Relaxed crystal structures

BeCN2 (Cc), relaxed in r2SCAN:
{"group": "Cc", "cell": {"a": 6.156, "b": 12.071, "c": 4.224, "beta": 133.24}, "sites": [["Be", "4a", 0.349, 0.1824, 0.649], ["Be", "4a", 0.55, 0.0678, 0.3568], ["C", "4a", 0.0109, 0.1992, 0.8025], ["C", "4a", 0.8187, 0.1181, 0.136], ["N", "4a", 1.0053, 0.1876, 0.1524], ["N", "4a", 0.3326, 0.1976, 0.0288], ["N", "4a", 0.8653, 0.1095, 0.4966], ["N", "4a", 0.5679, 0.0733, 0.764]]}

BeCN2 (Cmc21), relaxed in r2SCAN:
{"group": "Cmc2_1", "cell": {"a": 2.661, "b": 18.956, "c": 4.235}, "sites": [["Be", "4a", 0, 0.041, 0], ["Be", "4a", 0, 0.731, 0.5104], ["C", "4a", 0, 0.5872, 0.4997], ["C", "4a", 0, 0.6547, 0.0217], ["N", "4a", 0, 0.0455, 0.3978], ["N", "4a", 0, 0.5902, 0.8521], ["N", "4a", 0, 0.6519, 0.3376], ["N", "4a", 0, 0.718, 0.8906]]}

BeCN2 (Pca21), relaxed in r2SCAN:
{"group": "Pca2_1", "cell": {"a": 5.64, "b": 5.132, "c": 4.251}, "sites": [["Be", "4a", 0.0818, 0.3825, 0], ["C", "4a", 0.0193, 0.1167, 0.5021], ["N", "4a", 0.0001, 0.1043, 0.1767], ["N", "4a", 0.068, 0.3506, 0.6193]]}
